Relaxed structures from a DFT study of Ti(OiPr)4 adsorbed on bare anatase TiO2(101)

They can include metastable forms and reference structures, such as a clean host or a free molecule. Learned potentials proposed many of the starting structures, and made any amorphous part.

A slab (C12H28O164Ti81), relaxed in r2SCAN+rVV10 with the first 60 atoms held:
285
Lattice="15.2732 0 0 -6.3596 12.6643 0 0 0 37" pbc="T T F"
O 1.022 1.132 5
O 8.659 1.132 5
O -1.777 3.665 5
O 5.859 3.665 5
O 3.06 6.198 5
O 10.697 6.198 5
O 0.261 8.731 5
O 7.897 8.731 5
O -2.538 11.264 5
O 5.098 11.264 5
O 3.832 1.424 5.66
O 11.469 1.424 5.66
O 1.033 3.957 5.66
O 8.669 3.957 5.66
O -1.767 6.49 5.66
O 5.87 6.49 5.66
O 3.071 9.023 5.66
O 10.707 9.023 5.66
O 0.272 11.556 5.66
O 7.908 11.556 5.66
Ti 2.092 2.314 5.878
Ti 9.729 2.314 5.878
Ti -0.707 4.847 5.878
Ti 6.929 4.847 5.878
Ti -3.506 7.38 5.878
Ti 4.13 7.38 5.878
Ti 1.331 9.913 5.878
Ti 8.968 9.913 5.878
Ti -1.468 12.445 5.878
Ti 6.168 12.445 5.878
Ti 0.23 0.257 6.408
Ti 7.866 0.257 6.408
O 6.208 1.238 6.402
O 13.845 1.238 6.402
Ti 5.067 2.79 6.408
Ti 12.704 2.79 6.408
O 3.409 3.77 6.402
O 11.046 3.77 6.402
Ti 2.268 5.323 6.408
Ti 9.905 5.323 6.408
O 0.61 6.303 6.402
O 8.247 6.303 6.402
Ti -0.531 7.856 6.408
Ti 7.105 7.856 6.408
O -2.189 8.836 6.402
O 5.447 8.836 6.402
Ti -3.331 10.389 6.408
Ti 4.306 10.389 6.408
O -4.988 11.369 6.402
O 2.648 11.369 6.402
O 1.455 1.611 7.378
O 9.092 1.611 7.378
O -1.344 4.144 7.378
O 6.293 4.144 7.378
O 3.494 6.676 7.378
O 11.13 6.676 7.378
O 0.694 9.209 7.378
O 8.331 9.209 7.378
O -2.105 11.742 7.378
O 5.532 11.742 7.378
O 4.78 2.476 8.445
O 1.983 5.006 8.447
O 9.622 5.005 8.447
O -0.817 7.54 8.447
O 6.825 7.542 8.447
O -3.618 10.072 8.449
O 4.023 10.077 8.446
O 1.223 12.609 8.446
O 12.417 2.466 8.465
O 8.851 12.601 8.465
Ti 1.096 1.222 9.321
Ti 8.761 1.24 9.317
Ti -1.698 3.748 9.318
Ti 5.957 3.769 9.319
Ti 3.151 6.301 9.319
Ti 10.798 6.303 9.321
Ti 0.352 8.838 9.32
Ti 7.999 8.842 9.318
Ti -2.448 11.375 9.321
Ti 5.201 11.374 9.319
O 2.776 0.266 9.386
O 10.422 0.265 9.39
O -0.023 2.793 9.391
O 7.623 2.801 9.382
O 4.824 5.335 9.382
O 12.458 5.327 9.387
O 2.023 7.867 9.381
O 9.662 7.867 9.383
O -0.778 10.4 9.384
O 6.861 10.399 9.389
O 5.186 0.116 9.916
O 12.824 0.108 9.95
O 2.386 2.646 9.919
O 10.028 2.644 9.931
O -0.407 5.176 9.917
O 7.23 5.179 9.925
O -3.206 7.708 9.929
O 4.43 7.715 9.912
O 1.63 10.247 9.916
O 9.266 10.243 9.935
Ti 4.034 1.669 9.98
Ti 11.674 1.652 10.042
Ti 1.243 4.192 9.986
Ti 8.884 4.198 9.983
Ti -1.543 6.716 9.986
Ti 6.08 6.73 9.978
Ti -4.345 9.257 9.987
Ti 3.282 9.262 9.975
Ti 0.48 11.796 9.979
Ti 8.118 11.784 10.038
O 8.046 0.454 10.844
O 5.237 2.984 10.838
O 2.436 5.518 10.842
O 10.08 5.515 10.843
O -0.356 8.048 10.842
O 7.281 8.058 10.845
O -3.16 10.585 10.844
O 4.483 10.584 10.845
O 0.397 0.448 10.861
O 12.875 2.979 10.86
O 3.761 1.353 11.947
O 8.613 3.875 11.95
O 5.798 6.429 11.934
O 3.007 8.951 11.937
O 0.206 11.488 11.937
O 11.388 1.339 11.996
O 0.962 3.883 11.954
O -1.825 6.409 11.952
O 10.631 8.956 11.955
O 7.832 11.467 12.002
Ti 0.09 0.114 12.821
Ti 7.774 0.15 12.793
Ti 12.571 2.637 12.812
Ti 4.959 2.67 12.801
Ti 2.15 5.203 12.808
Ti 9.81 5.204 12.805
Ti -0.644 7.74 12.807
Ti 7.012 7.754 12.791
Ti -3.447 10.282 12.81
Ti 4.215 10.286 12.79
O 6.621 1.695 12.862
O 14.241 1.678 12.895
O 3.811 4.223 12.861
O 11.453 4.214 12.885
O 1.014 6.758 12.873
O 8.663 6.763 12.861
O -1.787 9.29 12.863
O 5.857 9.289 12.896
O -4.591 11.821 12.884
O 3.057 11.824 12.889
O 1.379 1.537 13.412
O -1.413 4.061 13.416
O 6.221 4.074 13.385
Ti 5.082 5.63 13.439
O 3.419 6.604 13.402
O 11.07 6.597 13.398
Ti 2.29 8.171 13.447
O 0.623 9.138 13.395
Ti -0.521 10.699 13.444
O -2.182 11.672 13.403
Ti 3.033 0.578 13.469
O 9.014 1.528 13.469
Ti 0.245 3.091 13.479
Ti 7.886 3.106 13.468
Ti -2.531 5.612 13.474
Ti 9.938 8.153 13.475
O 8.254 9.124 13.475
O 5.456 11.659 13.453
Ti 10.666 0.537 13.619
Ti 7.111 10.674 13.611
O 4.221 1.871 14.342
O 1.421 4.399 14.349
O 9.062 4.404 14.344
O -1.37 6.931 14.348
O 6.273 6.911 14.322
O 3.457 9.469 14.328
O 0.654 12 14.327
O 11.868 1.864 14.378
O -4.166 9.465 14.352
O 8.308 11.995 14.388
O 2.717 0.208 15.42
O -0.074 2.732 15.432
O 7.515 2.783 15.41
O 4.753 5.27 15.39
O 12.405 5.269 15.423
O 1.971 7.823 15.416
O 9.656 7.76 15.416
O -0.832 10.329 15.39
O 10.392 0.163 15.523
O 6.76 10.361 15.529
Ti 5.992 6.648 16.308
O 4.878 8.244 16.318
Ti 3.201 9.17 16.329
Ti 0.418 11.697 16.32
O 5.599 0.586 16.383
O 13.248 0.573 16.442
Ti 11.574 1.537 16.382
Ti 3.936 1.558 16.383
O 2.804 3.125 16.389
O 10.445 3.12 16.378
Ti 1.145 4.091 16.39
Ti 8.791 4.085 16.378
O 7.647 5.644 16.388
O 0.026 5.664 16.395
Ti -1.648 6.626 16.389
O -2.774 8.18 16.397
Ti -4.441 9.163 16.386
O 9.695 10.703 16.402
O 2.108 10.75 16.355
Ti 8.004 11.671 16.407
Ti -0.709 2.028 16.933
Ti 6.881 2.07 16.898
Ti 11.78 4.547 16.918
Ti 4.121 4.593 16.9
Ti 1.336 7.116 16.914
Ti 9.005 7.066 16.904
Ti -1.461 9.642 16.895
Ti -4.282 12.167 16.916
O 7.966 0.444 17.073
O 12.833 2.934 17.142
O 7.27 7.98 17.075
O -3.199 10.523 17.14
O 0.361 0.394 17.154
O 5.163 2.942 17.152
O 10.025 5.438 17.164
O 2.387 5.473 17.15
O -0.397 7.999 17.151
Ti 6.208 9.557 17.171
Ti 3.283 12.22 17.204
O 4.393 10.486 17.467
O -0.361 10.816 17.748
O 3.158 0.685 17.797
O 0.359 3.227 17.807
O 7.992 3.207 17.792
O -2.435 5.752 17.798
O 5.188 5.8 17.75
O 2.436 8.306 17.783
O 10.032 8.28 17.796
O 10.819 0.795 17.855
O 7.321 10.832 17.878
H 12.96 0.498 19.053
H 6.588 7.167 19.138
O 5.614 8.947 19.053
O 2.85 11.666 19.092
H 6.93 0.743 19.405
H 0.912 9.442 19.516
Ti 4.252 10.3 19.527
H 9.163 1.751 19.615
H 8.203 9.053 19.631
C 6.339 7.963 19.84
H 0.295 11.701 19.762
C 13.173 0.575 20.119
C 0.803 12.598 20.1
C 2.302 12.403 20.23
H 14.213 0.881 20.262
H 2.432 7.599 20.277
C 9.369 1.062 20.436
C 7.619 8.552 20.402
H 7.331 11.193 20.363
H 10.444 0.925 20.519
H 12.527 1.344 20.547
H 4.558 6.942 20.487
C 0.885 9.059 20.536
O 5.309 11.366 20.463
H 0.106 8.296 20.603
O 3.264 9.408 20.711
H 8.228 7.747 20.82
C 6.599 11.889 20.78
C 5.468 7.36 20.917
C 2.224 8.459 20.926
H 6.766 0.225 21.075
H 2.492 11.757 21.094
H 7.401 9.257 21.205
H 0.624 9.874 21.215
H 8.998 1.51 21.361
H 6.022 6.55 21.396
H 5.204 8.097 21.675
C 6.723 11.949 22.29
C 2.25 8.029 22.381
H 1.457 7.303 22.568
H 3.203 7.573 22.645
H 7.716 12.303 22.573
H 6.565 10.965 22.733
H 5.98 12.636 22.701
H 2.086 8.894 23.027

A slab (C12H28O164Ti81), relaxed in r2SCAN+rVV10 with the first 60 atoms held:
285
Lattice="15.2732 0 0 -6.3596 12.6643 0 0 0 37" pbc="T T F"
O 1.022 1.132 5
O 8.659 1.132 5
O -1.777 3.665 5
O 5.859 3.665 5
O 3.06 6.198 5
O 10.697 6.198 5
O 0.261 8.731 5
O 7.897 8.731 5
O -2.538 11.264 5
O 5.098 11.264 5
O 3.832 1.424 5.66
O 11.469 1.424 5.66
O 1.033 3.957 5.66
O 8.669 3.957 5.66
O -1.767 6.49 5.66
O 5.87 6.49 5.66
O 3.071 9.023 5.66
O 10.707 9.023 5.66
O 0.272 11.556 5.66
O 7.908 11.556 5.66
Ti 2.092 2.314 5.878
Ti 9.729 2.314 5.878
Ti -0.707 4.847 5.878
Ti 6.929 4.847 5.878
Ti -3.506 7.38 5.878
Ti 4.13 7.38 5.878
Ti 1.331 9.913 5.878
Ti 8.968 9.913 5.878
Ti -1.468 12.445 5.878
Ti 6.168 12.445 5.878
Ti 0.23 0.257 6.408
Ti 7.866 0.257 6.408
O 6.208 1.238 6.402
O 13.845 1.238 6.402
Ti 5.067 2.79 6.408
Ti 12.704 2.79 6.408
O 3.409 3.77 6.402
O 11.046 3.77 6.402
Ti 2.268 5.323 6.408
Ti 9.905 5.323 6.408
O 0.61 6.303 6.402
O 8.247 6.303 6.402
Ti -0.531 7.856 6.408
Ti 7.105 7.856 6.408
O -2.189 8.836 6.402
O 5.447 8.836 6.402
Ti -3.331 10.389 6.408
Ti 4.306 10.389 6.408
O -4.988 11.369 6.402
O 2.648 11.369 6.402
O 1.455 1.611 7.378
O 9.092 1.611 7.378
O -1.344 4.144 7.378
O 6.293 4.144 7.378
O 3.494 6.676 7.378
O 11.13 6.676 7.378
O 0.694 9.209 7.378
O 8.331 9.209 7.378
O -2.105 11.742 7.378
O 5.532 11.742 7.378
O 12.418 2.475 8.445
O 1.985 5.004 8.448
O 9.62 5.005 8.446
O -0.81 7.541 8.447
O 6.819 7.539 8.447
O -3.612 10.077 8.442
O 4.018 10.071 8.45
O 8.86 12.61 8.446
O 4.781 2.465 8.466
O 1.214 12.6 8.468
Ti 1.125 1.238 9.317
Ti 8.731 1.219 9.321
Ti 5.939 3.748 9.319
Ti -1.679 3.767 9.319
Ti 3.162 6.303 9.321
Ti 10.79 6.298 9.318
Ti 0.363 8.841 9.319
Ti 7.988 8.837 9.319
Ti -2.432 11.375 9.316
Ti 5.187 11.374 9.322
O 2.787 0.265 9.389
O 10.412 0.264 9.387
O -0.012 2.8 9.383
O 7.614 2.792 9.39
O 4.822 5.327 9.387
O 12.462 5.333 9.382
O 2.026 7.867 9.384
O 9.659 7.865 9.379
O -0.774 10.399 9.39
O 6.857 10.399 9.383
O 12.823 0.115 9.915
O 2.393 2.643 9.933
O 10.024 2.645 9.918
O -0.405 5.178 9.926
O 7.23 5.175 9.918
O -3.205 7.713 9.909
O 4.431 7.708 9.93
O 1.63 10.243 9.938
O 9.266 10.247 9.909
O 5.188 0.106 9.953
Ti 4.039 1.653 10.043
Ti 11.67 1.668 9.98
Ti 1.248 4.197 9.984
Ti 8.88 4.189 9.984
Ti -1.554 6.729 9.978
Ti 6.094 6.715 9.986
Ti -4.356 9.258 9.967
Ti 3.292 9.256 9.989
Ti 0.482 11.783 10.046
Ti 8.116 11.795 9.977
O 0.411 0.451 10.843
O 12.874 2.983 10.838
O 2.445 5.515 10.844
O 10.076 5.514 10.84
O 7.279 8.049 10.841
O -0.354 8.057 10.845
O -3.152 10.583 10.841
O 4.477 10.584 10.846
O 8.034 0.448 10.864
O 5.239 2.979 10.862
O 11.398 1.351 11.948
O -1.835 6.427 11.935
O 10.642 8.95 11.923
O 7.843 11.483 11.934
O 3.753 1.338 12
O 0.979 3.873 11.951
O 8.6 3.879 11.952
O 5.811 6.409 11.952
O 2.995 8.954 11.958
O 0.198 11.464 12.009
Ti 0.139 0.148 12.79
Ti 7.724 0.109 12.826
Ti 4.934 2.635 12.818
Ti 12.598 2.668 12.801
Ti 2.175 5.204 12.807
Ti 9.791 5.199 12.805
Ti 6.991 7.74 12.807
Ti -0.624 7.753 12.793
Ti -3.415 10.286 12.775
Ti 4.189 10.281 12.813
O 6.604 1.675 12.898
O 14.261 1.696 12.858
O 3.817 4.213 12.887
O 11.451 4.22 12.863
O 1.028 6.763 12.861
O 8.651 6.754 12.863
O -1.775 9.288 12.894
O 5.848 9.288 12.865
O -4.579 11.82 12.891
O 3.044 11.819 12.888
O 9.017 1.536 13.414
O -1.413 4.072 13.385
O 6.224 4.061 13.413
Ti -2.55 5.629 13.442
O 3.434 6.596 13.404
O 11.058 6.601 13.394
Ti 9.925 8.165 13.427
O 8.26 9.137 13.392
Ti 7.116 10.699 13.444
O 5.454 11.67 13.403
Ti 10.669 0.577 13.47
O 1.379 1.523 13.472
Ti 0.252 3.104 13.468
Ti 7.883 3.089 13.476
Ti 5.108 5.61 13.475
Ti 2.302 8.152 13.479
O 0.618 9.123 13.48
O -2.178 11.655 13.451
Ti 3.031 0.533 13.619
Ti -0.526 10.67 13.628
O 11.861 1.868 14.343
O 1.429 4.402 14.346
O 9.059 4.398 14.346
O -1.36 6.911 14.325
O 6.269 6.93 14.348
O -4.168 9.453 14.308
O 8.28 12.007 14.32
O 4.23 1.863 14.386
O 3.47 9.466 14.356
O 0.67 11.995 14.398
O 10.354 0.207 15.421
O 7.56 2.737 15.429
O -0.118 2.78 15.41
O 4.773 5.266 15.424
O 12.399 5.27 15.391
O 2.013 7.764 15.419
O 9.606 7.814 15.394
O 6.807 10.329 15.397
O 2.768 0.148 15.521
O -0.877 10.358 15.544
Ti -1.64 6.652 16.319
O -2.75 8.242 16.319
Ti -4.432 9.174 16.288
O 9.749 10.748 16.294
Ti 8.06 11.695 16.314
O 13.238 0.583 16.386
Ti 3.929 1.528 16.391
Ti 11.577 1.557 16.383
O 2.809 3.112 16.385
O 10.443 3.126 16.392
Ti 1.155 4.083 16.382
Ti 8.785 4.096 16.384
O 0.014 5.645 16.39
O 7.665 5.67 16.393
Ti 5.989 6.63 16.39
O 4.873 8.187 16.398
Ti 3.204 9.164 16.388
O 2.056 10.701 16.421
Ti 0.363 11.673 16.421
O 5.606 0.575 16.456
Ti 6.927 2.034 16.931
Ti -0.749 2.064 16.896
Ti 4.146 4.545 16.919
Ti 11.762 4.592 16.896
Ti 1.37 7.066 16.908
Ti 8.975 7.124 16.899
Ti 6.187 9.651 16.91
Ti 3.354 12.169 16.919
O 0.339 0.433 17.064
O 12.805 2.94 17.148
O 10.03 5.481 17.129
O -0.368 7.977 17.104
O 4.444 10.527 17.143
O 7.997 0.401 17.152
O 5.192 2.93 17.151
O 2.392 5.435 17.163
O 7.244 8.001 17.156
Ti -1.438 9.558 17.201
Ti -4.347 12.183 17.19
O -3.263 10.458 17.47
O 10.796 0.687 17.798
O 0.358 3.201 17.793
O 7.996 3.234 17.802
O -2.453 5.803 17.756
O 5.202 5.753 17.798
O 2.417 8.27 17.795
O 10.066 8.341 17.75
O 7.299 10.822 17.76
O 3.156 0.772 17.862
O -0.332 10.849 17.891
O -4.908 11.538 19.03
O -2.012 8.971 19.088
H 15.056 0.012 19.242
H -1.127 7.154 19.287
H 0.625 9.075 19.344
H 4.777 0.55 19.436
H 10.658 6.708 19.441
Ti -3.578 10.116 19.522
H 1.764 1.47 19.696
C -1.224 8.051 19.904
C -5.774 12.324 19.897
H 8.835 8.492 19.994
H 9.113 6.138 20.102
C 0.158 8.608 20.208
C 10.012 6.724 20.316
H -0.667 11.114 20.358
C 5.038 0.469 20.49
C 1.329 0.846 20.476
H 0.8 7.786 20.534
O 10.708 9.05 20.55
H 8.355 10.617 20.523
H 6.055 0.841 20.639
C 9.613 8.149 20.687
O -2.679 11.128 20.673
C -1.391 11.688 20.945
H -2.866 7.149 20.979
H 0.118 9.334 21.022
C 8.875 11.464 20.968
H 2.123 0.503 21.14
H 4.356 1.099 21.064
H 0.63 1.454 21.055
H 10.526 6.233 21.144
C -1.937 7.669 21.182
H 8.145 12.063 21.517
H -1.284 7.003 21.749
H 9.626 11.105 21.672
H -2.152 8.546 21.795
C 9.101 8.201 22.117
H 8.289 7.482 22.24
H 8.731 9.189 22.384
C -1.116 11.534 22.429
H -1.168 10.489 22.734
H -0.122 11.916 22.668
H 9.906 7.931 22.804
H -1.852 12.099 23.006

A slab (C12H28O164Ti81), relaxed in r2SCAN+rVV10 with the first 60 atoms held:
285
Lattice="15.2732 0 0 -6.3596 12.6643 0 0 0 37" pbc="T T F"
O 1.022 1.132 5
O 8.659 1.132 5
O -1.777 3.665 5
O 5.859 3.665 5
O 3.06 6.198 5
O 10.697 6.198 5
O 0.261 8.731 5
O 7.897 8.731 5
O -2.538 11.264 5
O 5.098 11.264 5
O 3.832 1.424 5.66
O 11.469 1.424 5.66
O 1.033 3.957 5.66
O 8.669 3.957 5.66
O -1.767 6.49 5.66
O 5.87 6.49 5.66
O 3.071 9.023 5.66
O 10.707 9.023 5.66
O 0.272 11.556 5.66
O 7.908 11.556 5.66
Ti 2.092 2.314 5.878
Ti 9.729 2.314 5.878
Ti -0.707 4.847 5.878
Ti 6.929 4.847 5.878
Ti -3.506 7.38 5.878
Ti 4.13 7.38 5.878
Ti 1.331 9.913 5.878
Ti 8.968 9.913 5.878
Ti -1.468 12.445 5.878
Ti 6.168 12.445 5.878
Ti 0.23 0.257 6.408
Ti 7.866 0.257 6.408
O 6.208 1.238 6.402
O 13.845 1.238 6.402
Ti 5.067 2.79 6.408
Ti 12.704 2.79 6.408
O 3.409 3.77 6.402
O 11.046 3.77 6.402
Ti 2.268 5.323 6.408
Ti 9.905 5.323 6.408
O 0.61 6.303 6.402
O 8.247 6.303 6.402
Ti -0.531 7.856 6.408
Ti 7.105 7.856 6.408
O -2.189 8.836 6.402
O 5.447 8.836 6.402
Ti -3.331 10.389 6.408
Ti 4.306 10.389 6.408
O -4.988 11.369 6.402
O 2.648 11.369 6.402
O 1.455 1.611 7.378
O 9.092 1.611 7.378
O -1.344 4.144 7.378
O 6.293 4.144 7.378
O 3.494 6.676 7.378
O 11.13 6.676 7.378
O 0.694 9.209 7.378
O 8.331 9.209 7.378
O -2.105 11.742 7.378
O 5.532 11.742 7.378
O 12.417 2.474 8.448
O 1.985 5.005 8.449
O -0.816 7.54 8.445
O -3.613 10.073 8.449
O 4.023 10.072 8.447
O 1.222 12.607 8.446
O 8.859 12.609 8.449
O 4.777 2.472 8.464
O 9.615 5.004 8.46
O 6.822 7.534 8.451
Ti 1.117 1.242 9.318
Ti 8.754 1.244 9.316
Ti -1.685 3.773 9.321
Ti 5.942 3.752 9.305
Ti 3.162 6.299 9.32
Ti 10.778 6.289 9.321
Ti 0.363 8.832 9.319
Ti 7.99 8.83 9.322
Ti -2.444 11.368 9.319
Ti 5.194 11.373 9.32
O 2.782 0.267 9.388
O 10.42 0.268 9.384
O -0.016 2.8 9.385
O 7.616 2.798 9.389
O 4.824 5.324 9.389
O 12.455 5.333 9.384
O 2.028 7.864 9.381
O 9.658 7.863 9.388
O -0.775 10.397 9.383
O 6.861 10.399 9.384
O 5.188 0.112 9.924
O 12.827 0.114 9.926
O 2.39 2.645 9.933
O 10.024 2.645 9.928
O -0.41 5.179 9.923
O 7.228 5.175 9.935
O -3.207 7.713 9.919
O 4.434 7.706 9.922
O 1.633 10.242 9.925
O 9.268 10.243 9.915
Ti 4.028 1.643 10.04
Ti 11.682 1.665 9.986
Ti 1.244 4.199 9.988
Ti 8.873 4.194 10.024
Ti -1.559 6.733 9.982
Ti 6.091 6.719 9.996
Ti -4.351 9.256 9.987
Ti 3.292 9.257 9.984
Ti 0.484 11.789 9.98
Ti 8.124 11.788 9.984
O 0.413 0.45 10.847
O 8.039 0.458 10.844
O 12.873 2.988 10.842
O 2.446 5.518 10.845
O -0.351 8.043 10.838
O 7.278 8.046 10.847
O -3.163 10.595 10.848
O 4.483 10.581 10.841
O 5.247 2.976 10.856
O 10.073 5.514 10.854
O -1.837 6.422 11.946
O 10.642 8.954 11.947
O 0.194 11.493 11.934
O 7.853 11.48 11.941
O 3.759 1.341 11.998
O 11.396 1.359 11.953
O 0.971 3.884 11.951
O 8.599 3.869 11.99
O 5.802 6.411 11.965
O 3.018 8.94 11.95
Ti 0.122 0.157 12.794
Ti 7.769 0.157 12.787
Ti 4.953 2.655 12.762
Ti 12.586 2.685 12.81
Ti 2.177 5.201 12.807
Ti 9.774 5.182 12.821
Ti -0.626 7.728 12.8
Ti 6.995 7.728 12.816
Ti -3.431 10.274 12.804
Ti 4.201 10.274 12.805
O 6.611 1.685 12.905
O 14.251 1.696 12.866
O 3.826 4.219 12.873
O 11.445 4.224 12.881
O 1.024 6.749 12.873
O 8.65 6.748 12.877
O -1.779 9.29 12.851
O 5.853 9.282 12.873
O -4.583 11.825 12.918
O 3.063 11.829 12.859
O 1.375 1.535 13.445
O -1.418 4.08 13.388
O 6.227 4.066 13.429
O 3.428 6.593 13.432
O 11.058 6.602 13.409
O 0.636 9.13 13.375
O 8.263 9.13 13.397
Ti -0.508 10.682 13.444
O 5.469 11.667 13.389
Ti 10.692 0.565 13.475
O 9.014 1.529 13.456
Ti 0.243 3.107 13.469
Ti -2.555 5.643 13.472
Ti 5.102 5.617 13.499
Ti 2.301 8.16 13.474
Ti 9.929 8.154 13.466
Ti 7.128 10.687 13.457
O -2.181 11.661 13.457
Ti 3.006 0.523 13.628
Ti 7.868 3.093 13.577
O 11.859 1.878 14.35
O 1.44 4.391 14.346
O -1.366 6.93 14.34
O -4.164 9.451 14.337
O 3.468 9.465 14.348
O 0.69 11.967 14.316
O 8.287 12.004 14.331
O 4.237 1.899 14.367
O 9.062 4.407 14.379
O 6.271 6.922 14.363
O 10.417 0.164 15.411
O -0.128 2.793 15.404
O 4.771 5.247 15.449
O 12.399 5.267 15.421
O 1.951 7.811 15.42
O 9.591 7.807 15.411
O -0.784 10.285 15.379
O 6.814 10.326 15.398
O 2.747 0.273 15.549
O 7.536 2.765 15.508
Ti 3.971 1.568 16.23
O 5.657 0.62 16.289
Ti 0.419 11.732 16.295
Ti 8.052 11.729 16.327
O 13.227 0.585 16.394
Ti 11.569 1.565 16.394
O 2.799 3.09 16.416
O 10.43 3.113 16.404
Ti 1.145 4.095 16.367
Ti 8.754 4.078 16.419
O 0.007 5.652 16.39
O 7.643 5.651 16.431
Ti -1.656 6.622 16.389
Ti 5.985 6.619 16.41
O -2.773 8.173 16.363
O 4.861 8.171 16.389
Ti 3.201 9.142 16.393
Ti -4.423 9.172 16.357
O 2.055 10.683 16.413
O 9.735 10.752 16.385
Ti -0.735 2.052 16.896
Ti 11.743 4.574 16.917
Ti 1.321 7.1 16.915
Ti 8.978 7.112 16.92
Ti -1.444 9.639 16.884
Ti 6.197 9.643 16.911
Ti 3.384 12.136 16.895
O 8.038 0.388 17.008
O 0.348 0.458 17.007
Ti 4.12 4.557 16.953
Ti 6.896 2.02 17.095
O 2.377 5.457 17.117
O -3.168 10.492 17.111
O 5.166 2.922 17.192
O 12.794 2.926 17.162
O 10.025 5.469 17.152
O -0.411 7.995 17.171
O 7.229 7.994 17.161
O 4.443 10.502 17.154
Ti -4.351 12.065 17.297
O -0.46 10.935 17.739
O 10.765 0.684 17.802
O 0.355 3.22 17.785
O -2.448 5.753 17.799
O 5.179 5.755 17.829
O 2.41 8.26 17.805
O 10.053 8.304 17.783
O 7.27 10.84 17.764
O 3.495 0.627 17.923
O 8.02 3.242 17.873
H 2.828 3.263 18.881
O 6.42 1.12 19.037
O -4.817 11.783 18.98
H 8.438 1.346 19.283
H 1.483 11.55 19.329
Ti 4.656 0.494 19.378
H 14.332 0.157 19.467
H -0.501 9.482 19.629
H 0.343 1.379 19.722
H 3.084 4.822 19.729
C 7.605 0.971 19.881
C 2.978 3.741 19.853
H 5.098 3.441 19.998
H -2.974 10.046 20.001
H 8.428 10.407 20.003
C -0.115 0.468 20.112
C -5.447 12.017 20.224
C 1.493 12.18 20.221
O -1.791 11.668 20.318
H 2.067 3.551 20.425
O 4.094 1.734 20.545
C 4.191 3.16 20.552
C -1.001 9.402 20.593
H -1.345 8.375 20.729
H 9.963 9.921 20.737
C -2.183 10.353 20.698
C 9.212 10.71 20.698
H 2.465 12.087 20.711
H 7.297 2.884 20.822
H 0.727 11.8 20.899
H -4.655 12.339 20.914
H 14.752 0.685 21.102
C 7.455 1.844 21.109
H -0.265 9.622 21.369
H 6.614 1.508 21.72
H 8.363 1.786 21.711
H 8.782 10.836 21.694
C 4.303 3.634 21.988
H 4.382 4.723 22.015
C -2.725 10.393 22.116
H -3.562 11.085 22.205
H -3.064 9.399 22.413
H 5.181 3.211 22.474
H 3.415 3.334 22.548
H -1.938 10.711 22.802
